Relaxed structures from a DFT study of RuCpEt(CO)2 adsorbed on Ru(0001), with a full layer of H in fcc hollows

They can include metastable forms and reference structures, such as a clean host or a free molecule. Learned potentials proposed many of the starting structures, and made any amorphous part.

A slab (C9H26O2Ru65), relaxed in r2SCAN+rVV10 with the first 32 atoms held:
102
Lattice="10.788 0 0 -5.394 9.3427 0 0 0 28" pbc="T T F"
Ru 0 1.557 5
Ru 2.697 1.557 5
Ru 5.394 1.557 5
Ru 8.091 1.557 5
Ru -1.349 3.893 5
Ru 1.349 3.893 5
Ru 4.045 3.893 5
Ru 6.743 3.893 5
Ru -2.697 6.229 5
Ru 0 6.229 5
Ru 2.697 6.229 5
Ru 5.394 6.229 5
Ru -4.045 8.564 5
Ru -1.349 8.564 5
Ru 1.349 8.564 5
Ru 4.045 8.564 5
Ru 1.349 0.779 7.126
Ru 4.045 0.779 7.126
Ru 6.743 0.779 7.126
Ru 9.44 0.779 7.126
Ru 0 3.114 7.126
Ru 2.697 3.114 7.126
Ru 5.394 3.114 7.126
Ru 8.091 3.114 7.126
Ru -1.349 5.45 7.126
Ru 1.349 5.45 7.126
Ru 4.045 5.45 7.126
Ru 6.743 5.45 7.126
Ru -2.697 7.786 7.126
Ru 0 7.786 7.126
Ru 2.697 7.786 7.126
Ru 5.394 7.786 7.126
Ru 0.005 1.555 9.232
Ru 2.702 1.554 9.233
Ru 5.399 1.555 9.236
Ru 8.097 1.555 9.234
Ru -1.343 3.891 9.23
Ru 1.353 3.891 9.229
Ru 4.052 3.889 9.234
Ru 6.747 3.89 9.236
Ru -2.691 6.225 9.23
Ru 0.005 6.226 9.233
Ru 2.701 6.226 9.23
Ru 5.4 6.226 9.231
Ru -4.04 8.561 9.233
Ru -1.343 8.561 9.23
Ru 1.353 8.562 9.231
Ru 4.05 8.562 9.233
Ru 1.356 0.773 11.337
Ru 4.053 0.773 11.337
Ru 6.75 0.774 11.339
Ru 9.448 0.775 11.338
Ru 0.007 3.111 11.337
Ru 2.705 3.108 11.336
Ru 5.402 3.11 11.341
Ru 8.1 3.11 11.338
Ru -1.341 5.447 11.337
Ru 1.356 5.447 11.335
Ru 4.055 5.448 11.336
Ru 6.751 5.449 11.338
Ru -2.689 7.781 11.336
Ru 0.008 7.783 11.339
Ru 2.703 7.782 11.337
Ru 5.403 7.782 11.338
H 5.402 0.001 12.378
H -1.335 2.333 12.376
H 1.356 2.33 12.371
H 4.016 2.309 12.363
H 6.784 2.317 12.363
H -2.691 4.667 12.369
H 0.01 4.666 12.373
H 2.718 4.666 12.361
H 5.405 4.705 12.363
H -4.033 7.003 12.376
H -1.337 7.002 12.375
H 1.359 6.999 12.376
H 4.054 7.001 12.372
H -5.383 9.335 12.375
H -2.69 9.334 12.364
H 2.708 9.335 12.375
H 5.202 3.169 13.947
H 1.657 3.904 14.39
H 7.51 3.931 14.64
H 3.85 5.433 14.578
H 6.056 1.948 14.872
C 5.61 2.942 14.939
O 3.209 0.193 15.087
C 6.657 3.966 15.331
C 2.167 4.17 15.304
H 6.269 4.988 15.306
C 3.316 4.992 15.407
C 3.476 1.232 15.506
Ru 3.868 2.905 16.198
H 7.047 3.786 16.335
C 1.783 3.777 16.626
C 3.667 5.1 16.781
H 0.94 3.155 16.882
H 4.485 5.674 17.187
C 4.955 2.131 17.473
C 2.707 4.348 17.532
O 5.636 1.661 18.275
H 2.693 4.238 18.605

A slab (C9H26O2Ru65), relaxed in r2SCAN+rVV10 with the first 32 atoms held:
102
Lattice="10.788 0 0 -5.394 9.3427 0 0 0 28" pbc="T T F"
Ru 0 1.557 5
Ru 2.697 1.557 5
Ru 5.394 1.557 5
Ru 8.091 1.557 5
Ru -1.349 3.893 5
Ru 1.349 3.893 5
Ru 4.045 3.893 5
Ru 6.743 3.893 5
Ru -2.697 6.229 5
Ru 0 6.229 5
Ru 2.697 6.229 5
Ru 5.394 6.229 5
Ru -4.045 8.564 5
Ru -1.349 8.564 5
Ru 1.349 8.564 5
Ru 4.045 8.564 5
Ru 1.349 0.779 7.126
Ru 4.045 0.779 7.126
Ru 6.743 0.779 7.126
Ru 9.44 0.779 7.126
Ru 0 3.114 7.126
Ru 2.697 3.114 7.126
Ru 5.394 3.114 7.126
Ru 8.091 3.114 7.126
Ru -1.349 5.45 7.126
Ru 1.349 5.45 7.126
Ru 4.045 5.45 7.126
Ru 6.743 5.45 7.126
Ru -2.697 7.786 7.126
Ru 0 7.786 7.126
Ru 2.697 7.786 7.126
Ru 5.394 7.786 7.126
Ru 0.005 1.555 9.234
Ru 2.702 1.554 9.229
Ru 5.4 1.555 9.23
Ru 8.097 1.554 9.229
Ru -1.343 3.889 9.23
Ru 1.353 3.89 9.23
Ru 4.05 3.89 9.233
Ru 6.748 3.89 9.233
Ru -2.692 6.226 9.232
Ru 0.005 6.227 9.235
Ru 2.702 6.226 9.234
Ru 5.399 6.226 9.233
Ru -4.041 8.562 9.229
Ru -1.343 8.561 9.233
Ru 1.353 8.561 9.237
Ru 4.05 8.562 9.23
Ru 1.357 0.775 11.335
Ru 4.055 0.776 11.334
Ru 6.752 0.778 11.338
Ru 9.446 0.775 11.338
Ru 0.008 3.111 11.338
Ru 2.703 3.111 11.336
Ru 5.403 3.112 11.338
Ru 8.099 3.111 11.336
Ru -1.342 5.443 11.336
Ru 1.356 5.445 11.338
Ru 4.054 5.446 11.338
Ru 6.749 5.445 11.336
Ru -2.69 7.779 11.336
Ru 0.008 7.78 11.34
Ru 2.706 7.781 11.339
Ru 5.402 7.781 11.338
H 5.408 0.034 12.36
H -1.337 2.33 12.374
H 1.359 2.327 12.375
H 4.054 2.333 12.368
H 6.754 2.332 12.376
H -2.683 4.659 12.366
H 0.008 4.672 12.377
H 2.707 4.664 12.374
H 5.403 4.662 12.376
H -4.036 7.009 12.375
H -1.382 6.977 12.359
H 1.386 6.986 12.364
H 4.06 7.003 12.376
H -5.383 9.338 12.373
H -2.671 9.334 12.359
H 2.701 9.339 12.373
H -0.259 7.89 13.938
H 1.794 0.07 14.445
H 4.288 1.051 14.551
H 2.163 8.111 14.636
H 0.3 6.507 14.862
C 0.088 7.576 14.93
O -2.915 5.464 15.06
H 6.58 0.081 15.286
C 2.382 0.213 15.339
C 1.336 8.341 15.322
C 3.693 0.745 15.4
C -2.402 6.406 15.483
Ru -1.622 7.93 16.188
H 1.672 8.086 16.33
C -3.435 9.262 16.675
C 4.104 0.767 16.762
H -4.391 8.854 16.962
H 5.044 1.137 17.138
C -0.746 6.905 17.45
C 3.02 0.26 17.547
O -0.196 6.277 18.243
H 3.016 0.154 18.62

A slab (C9H26O2Ru65), relaxed in r2SCAN+rVV10 with the first 32 atoms held:
102
Lattice="10.788 0 0 -5.394 9.3427 0 0 0 28" pbc="T T F"
Ru 0 1.557 5
Ru 2.697 1.557 5
Ru 5.394 1.557 5
Ru 8.091 1.557 5
Ru -1.349 3.893 5
Ru 1.349 3.893 5
Ru 4.045 3.893 5
Ru 6.743 3.893 5
Ru -2.697 6.229 5
Ru 0 6.229 5
Ru 2.697 6.229 5
Ru 5.394 6.229 5
Ru -4.045 8.564 5
Ru -1.349 8.564 5
Ru 1.349 8.564 5
Ru 4.045 8.564 5
Ru 1.349 0.779 7.126
Ru 4.045 0.779 7.126
Ru 6.743 0.779 7.126
Ru 9.44 0.779 7.126
Ru 0 3.114 7.126
Ru 2.697 3.114 7.126
Ru 5.394 3.114 7.126
Ru 8.091 3.114 7.126
Ru -1.349 5.45 7.126
Ru 1.349 5.45 7.126
Ru 4.045 5.45 7.126
Ru 6.743 5.45 7.126
Ru -2.697 7.786 7.126
Ru 0 7.786 7.126
Ru 2.697 7.786 7.126
Ru 5.394 7.786 7.126
Ru 0.005 1.554 9.231
Ru 2.701 1.554 9.232
Ru 5.399 1.554 9.231
Ru 8.096 1.554 9.232
Ru -1.345 3.89 9.232
Ru 1.354 3.891 9.234
Ru 4.051 3.89 9.23
Ru 6.748 3.89 9.233
Ru -2.692 6.226 9.23
Ru 0.005 6.225 9.235
Ru 2.702 6.226 9.232
Ru 5.399 6.227 9.23
Ru -4.041 8.562 9.235
Ru -1.343 8.561 9.232
Ru 1.354 8.562 9.233
Ru 4.051 8.561 9.233
Ru 1.355 0.775 11.336
Ru 4.052 0.772 11.337
Ru 6.75 0.775 11.338
Ru 9.449 0.775 11.338
Ru 0.007 3.107 11.335
Ru 2.703 3.11 11.337
Ru 5.403 3.109 11.334
Ru 8.099 3.11 11.338
Ru -1.344 5.447 11.336
Ru 1.357 5.446 11.339
Ru 4.053 5.447 11.335
Ru 6.752 5.447 11.337
Ru -2.69 7.781 11.339
Ru 0.007 7.781 11.34
Ru 2.703 7.781 11.339
Ru 5.403 7.783 11.339
H 0 4.656 12.349
H -1.337 2.329 12.376
H 1.359 2.35 12.367
H 4.05 2.321 12.364
H 6.751 2.332 12.376
H 2.73 4.655 12.367
H 5.405 4.67 12.365
H 8.095 4.662 12.374
H -4.035 7.002 12.377
H -1.334 7.005 12.374
H 1.357 7.016 12.374
H 4.052 7 12.371
H -2.681 9.335 12.374
H 0.009 9.337 12.374
H 2.707 9.336 12.373
H 5.398 9.332 12.374
H 1.386 5.1 14.144
H 4.671 3.322 14.338
H -1.054 5.429 14.563
H -0.649 3.723 14.727
H 3.87 5.859 14.653
O 1.176 1.351 14.977
C -0.474 4.712 15.16
C 0.996 5.076 15.169
C 4.46 3.806 15.279
C 1.612 2.312 15.444
C 4.052 5.151 15.448
H 1.139 6.074 15.594
Ru 2.365 3.808 16.235
H -0.902 4.711 16.164
C 4.567 3.207 16.575
H 4.867 2.192 16.78
C 3.881 5.394 16.84
H 3.593 6.329 17.293
C 4.21 4.185 17.531
C 1.135 3.713 17.608
O 0.403 3.65 18.496
H 4.184 4.045 18.601

A slab (C9H26O2Ru65), relaxed in r2SCAN+rVV10 with the first 32 atoms held:
102
Lattice="10.788 0 0 -5.394 9.3427 0 0 0 28" pbc="T T F"
Ru 0 1.557 5
Ru 2.697 1.557 5
Ru 5.394 1.557 5
Ru 8.091 1.557 5
Ru -1.349 3.893 5
Ru 1.349 3.893 5
Ru 4.045 3.893 5
Ru 6.743 3.893 5
Ru -2.697 6.229 5
Ru 0 6.229 5
Ru 2.697 6.229 5
Ru 5.394 6.229 5
Ru -4.045 8.564 5
Ru -1.349 8.564 5
Ru 1.349 8.564 5
Ru 4.045 8.564 5
Ru 1.349 0.779 7.126
Ru 4.045 0.779 7.126
Ru 6.743 0.779 7.126
Ru 9.44 0.779 7.126
Ru 0 3.114 7.126
Ru 2.697 3.114 7.126
Ru 5.394 3.114 7.126
Ru 8.091 3.114 7.126
Ru -1.349 5.45 7.126
Ru 1.349 5.45 7.126
Ru 4.045 5.45 7.126
Ru 6.743 5.45 7.126
Ru -2.697 7.786 7.126
Ru 0 7.786 7.126
Ru 2.697 7.786 7.126
Ru 5.394 7.786 7.126
Ru 0.005 1.554 9.234
Ru 2.702 1.555 9.235
Ru 5.399 1.554 9.232
Ru 8.096 1.554 9.233
Ru -1.344 3.891 9.23
Ru 1.354 3.89 9.234
Ru 4.049 3.89 9.232
Ru 6.748 3.891 9.229
Ru -2.693 6.226 9.233
Ru 0.004 6.226 9.232
Ru 2.701 6.226 9.232
Ru 5.399 6.226 9.231
Ru -4.04 8.561 9.23
Ru -1.344 8.561 9.231
Ru 1.353 8.561 9.232
Ru 4.051 8.562 9.233
Ru 1.354 0.772 11.338
Ru 4.053 0.772 11.338
Ru 6.75 0.773 11.338
Ru 9.447 0.773 11.339
Ru 0.006 3.109 11.337
Ru 2.704 3.111 11.339
Ru 5.4 3.11 11.333
Ru 8.099 3.111 11.336
Ru -1.341 5.445 11.337
Ru 1.357 5.447 11.338
Ru 4.051 5.446 11.336
Ru 6.75 5.447 11.337
Ru -2.69 7.782 11.337
Ru 0.009 7.781 11.338
Ru 2.704 7.782 11.336
Ru 5.402 7.782 11.337
H 2.709 0.001 12.377
H -1.345 2.33 12.374
H 1.344 2.316 12.36
H 4.077 2.318 12.362
H 6.754 2.329 12.368
H -2.687 4.667 12.374
H 0.009 4.672 12.365
H 2.704 4.69 12.369
H 5.394 4.669 12.366
H -4.036 6.996 12.376
H -1.338 6.999 12.373
H 1.355 6.998 12.375
H 4.062 7.002 12.363
H -5.385 9.336 12.377
H 0.009 9.336 12.376
H 2.706 9.34 12.376
H 2.824 3.099 14.084
H 6.423 3.995 14.363
H 0.368 3.216 14.517
H 5.074 1.697 14.641
H 1.1 4.796 14.785
O 3.4 6.693 15.033
C 2.447 3.122 15.114
C 1.078 3.765 15.151
C 6.096 3.562 15.296
C 5.399 2.339 15.446
H 2.393 2.085 15.461
C 3.633 5.656 15.481
H 0.659 3.782 16.16
Ru 4.042 4.016 16.239
C 6.319 4.109 16.6
C 5.164 2.126 16.833
H 6.834 5.031 16.82
H 4.672 1.273 17.273
C 5.745 3.225 17.541
C 2.847 4.345 17.607
O 2.138 4.547 18.492
H 5.74 3.356 18.612

A slab (C9H26O2Ru65), relaxed in rev-vdW-DF2 with the first 32 atoms held:
102
Lattice="10.8452 0 0 -5.4226 9.3922 0 0 0 28.1484" pbc="T T F"
Ru 0 1.565 5.027
Ru 2.711 1.565 5.027
Ru 5.423 1.565 5.027
Ru 8.134 1.565 5.027
Ru -1.356 3.914 5.027
Ru 1.356 3.914 5.027
Ru 4.066 3.914 5.027
Ru 6.779 3.914 5.027
Ru -2.711 6.262 5.027
Ru 0 6.262 5.027
Ru 2.711 6.262 5.027
Ru 5.423 6.262 5.027
Ru -4.066 8.609 5.027
Ru -1.356 8.609 5.027
Ru 1.356 8.609 5.027
Ru 4.066 8.609 5.027
Ru 1.356 0.783 7.164
Ru 4.066 0.783 7.164
Ru 6.779 0.783 7.164
Ru 9.49 0.783 7.164
Ru 0 3.131 7.164
Ru 2.711 3.131 7.164
Ru 5.423 3.131 7.164
Ru 8.134 3.131 7.164
Ru -1.356 5.479 7.164
Ru 1.356 5.479 7.164
Ru 4.066 5.479 7.164
Ru 6.779 5.479 7.164
Ru -2.711 7.827 7.164
Ru 0 7.827 7.164
Ru 2.711 7.827 7.164
Ru 5.423 7.827 7.164
Ru 0.005 1.563 9.281
Ru 2.716 1.562 9.28
Ru 5.428 1.563 9.282
Ru 8.139 1.563 9.282
Ru -1.35 3.911 9.279
Ru 1.36 3.911 9.278
Ru 4.073 3.91 9.281
Ru 6.783 3.91 9.284
Ru -2.706 6.258 9.279
Ru 0.005 6.259 9.282
Ru 2.716 6.259 9.279
Ru 5.429 6.259 9.279
Ru -4.062 8.607 9.281
Ru -1.35 8.606 9.279
Ru 1.36 8.607 9.28
Ru 4.072 8.607 9.281
Ru 1.363 0.778 11.395
Ru 4.073 0.776 11.393
Ru 6.785 0.778 11.397
Ru 9.497 0.779 11.397
Ru 0.007 3.127 11.396
Ru 2.718 3.124 11.393
Ru 5.429 3.126 11.398
Ru 8.141 3.126 11.397
Ru -1.35 5.476 11.397
Ru 1.362 5.476 11.394
Ru 4.075 5.477 11.394
Ru 6.786 5.477 11.396
Ru -2.704 7.823 11.395
Ru 0.007 7.824 11.397
Ru 2.717 7.823 11.396
Ru 5.431 7.823 11.396
H 5.429 0.001 12.444
H -1.344 2.345 12.444
H 1.365 2.344 12.442
H 4.042 2.326 12.429
H 6.811 2.331 12.433
H -2.708 4.69 12.441
H 0.009 4.691 12.441
H 2.732 4.691 12.428
H 5.432 4.717 12.434
H -4.056 7.04 12.444
H -1.346 7.039 12.442
H 1.365 7.037 12.443
H 4.075 7.038 12.441
H -5.412 9.385 12.443
H -2.702 9.385 12.436
H 2.72 9.385 12.442
H 5.193 3.098 14.087
H 1.731 4.071 14.478
H 7.554 3.712 14.801
H 4.022 5.462 14.76
H 5.965 1.813 15.026
C 5.583 2.843 15.089
O 2.988 0.229 15.227
C 2.233 4.289 15.417
C 6.694 3.8 15.492
H 6.371 4.853 15.468
C 3.432 5.037 15.571
C 3.325 1.257 15.651
Ru 3.821 2.91 16.345
H 7.07 3.593 16.506
C 1.779 3.903 16.725
H 0.881 3.332 16.945
C 3.745 5.104 16.961
H 4.589 5.624 17.405
C 4.86 2.067 17.631
C 2.709 4.403 17.672
O 5.511 1.554 18.443
H 2.65 4.282 18.75

A slab (C9H26O2Ru65), relaxed in vdW-DF2 with the first 32 atoms held:
102
Lattice="11.1785 0 0 -5.5893 9.6809 0 0 0 29.0136" pbc="T T F"
Ru 0 1.613 5.181
Ru 2.795 1.613 5.181
Ru 5.589 1.613 5.181
Ru 8.384 1.613 5.181
Ru -1.398 4.034 5.181
Ru 1.398 4.034 5.181
Ru 4.191 4.034 5.181
Ru 6.987 4.034 5.181
Ru -2.795 6.455 5.181
Ru 0 6.455 5.181
Ru 2.795 6.455 5.181
Ru 5.589 6.455 5.181
Ru -4.191 8.874 5.181
Ru -1.398 8.874 5.181
Ru 1.398 8.874 5.181
Ru 4.191 8.874 5.181
Ru 1.398 0.807 7.384
Ru 4.191 0.807 7.384
Ru 6.987 0.807 7.384
Ru 9.782 0.807 7.384
Ru 0 3.227 7.384
Ru 2.795 3.227 7.384
Ru 5.589 3.227 7.384
Ru 8.384 3.227 7.384
Ru -1.398 5.647 7.384
Ru 1.398 5.647 7.384
Ru 4.191 5.647 7.384
Ru 6.987 5.647 7.384
Ru -2.795 8.068 7.384
Ru 0 8.068 7.384
Ru 2.795 8.068 7.384
Ru 5.589 8.068 7.384
Ru 0.005 1.611 9.567
Ru 2.799 1.61 9.566
Ru 5.595 1.61 9.567
Ru 8.39 1.611 9.568
Ru -1.392 4.031 9.565
Ru 1.401 4.031 9.563
Ru 4.198 4.03 9.565
Ru 6.992 4.03 9.568
Ru -2.788 6.45 9.565
Ru 0.005 6.451 9.567
Ru 2.8 6.452 9.563
Ru 5.596 6.452 9.565
Ru -4.186 8.871 9.567
Ru -1.391 8.87 9.565
Ru 1.402 8.871 9.566
Ru 4.197 8.871 9.567
Ru 1.403 0.803 11.747
Ru 4.198 0.8 11.745
Ru 6.992 0.803 11.749
Ru 9.789 0.803 11.748
Ru 0.006 3.223 11.748
Ru 2.8 3.221 11.743
Ru 5.596 3.222 11.743
Ru 8.39 3.223 11.749
Ru -1.393 5.644 11.748
Ru 1.403 5.645 11.743
Ru 4.199 5.646 11.743
Ru 6.994 5.646 11.748
Ru -2.788 8.064 11.747
Ru 0.006 8.066 11.749
Ru 2.8 8.064 11.747
Ru 5.596 8.064 11.748
H 5.594 0.001 12.774
H -1.389 2.418 12.772
H 1.405 2.422 12.772
H 4.172 2.404 12.753
H 7.007 2.41 12.765
H 0.008 4.837 12.769
H 2.81 4.835 12.758
H 8.385 4.836 12.773
H 5.595 4.86 12.758
H -4.186 7.258 12.772
H -1.39 7.257 12.771
H 1.404 7.254 12.771
H 4.197 7.254 12.771
H -5.583 9.675 12.772
H -2.786 9.675 12.764
H 2.8 9.676 12.77
H 5.218 3.341 14.605
H 1.688 4.664 14.955
H 4.08 5.868 15.208
H 7.587 3.836 15.368
O 2.678 0.687 15.619
H 5.868 2.038 15.594
C 5.56 3.085 15.609
C 2.205 4.858 15.881
C 6.726 3.984 16.036
H 6.467 5.046 15.993
C 3.464 5.508 16.018
C 3.097 1.667 16.083
Ru 3.724 3.288 16.838
H 7.063 3.763 17.053
C 1.713 4.554 17.201
H 0.774 4.077 17.431
C 3.781 5.578 17.41
H 4.654 6.041 17.842
C 2.682 4.997 18.138
C 4.641 2.359 18.205
O 5.2 1.81 19.062
H 2.612 4.915 19.21
